Relaxed structures from a DFT study of gaseous Li(dmae); name: (2-dimethylaminoethoxo)lithium

They can include metastable forms and fragments. An ion may have rearranged or come apart. Learned potentials proposed many of the starting structures.

The neutral form of Li(dmae) (4 C, 10 H, 1 Li, 1 N and 1 O atoms, singlet), relaxed in ωB97X-D3(BJ):
17
pbc="F F F"
Li -1.347 1.384 0.858
O -0.666 2.381 -0.336
C 0.35 1.703 -0.966
C 0.863 0.525 -0.111
N -0.257 -0.278 0.443
C -0.985 -0.971 -0.624
C 0.232 -1.241 1.428
H 1.244 2.336 -1.177
H 0.048 1.302 -1.966
H 1.558 -0.131 -0.677
H 1.414 0.931 0.754
H -0.328 -1.668 -1.181
H -1.816 -1.55 -0.192
H -1.395 -0.239 -1.334
H 0.94 -1.967 0.979
H 0.753 -0.713 2.241
H -0.61 -1.804 1.859

The cation of Li(dmae) (4 C, 10 H, 1 Li, 1 N and 1 O atoms, charge +1, doublet), relaxed in ωB97X-D3(BJ):
17
pbc="F F F"
Li -1.459 1.484 -0.505
O -0.729 0.928 -2.211
C 0.297 0.049 -1.974
C 0.851 0.119 -0.55
N -0.238 0.22 0.444
C 0.301 0.671 1.743
C -0.922 -1.078 0.614
H 1.078 0.157 -2.755
H -0.151 -0.947 -2.218
H 1.508 -0.748 -0.354
H 1.476 1.022 -0.465
H 0.782 1.654 1.631
H 1.046 -0.041 2.14
H -0.518 0.758 2.471
H -1.373 -1.412 -0.332
H -0.223 -1.859 0.962
H -1.725 -0.976 1.358
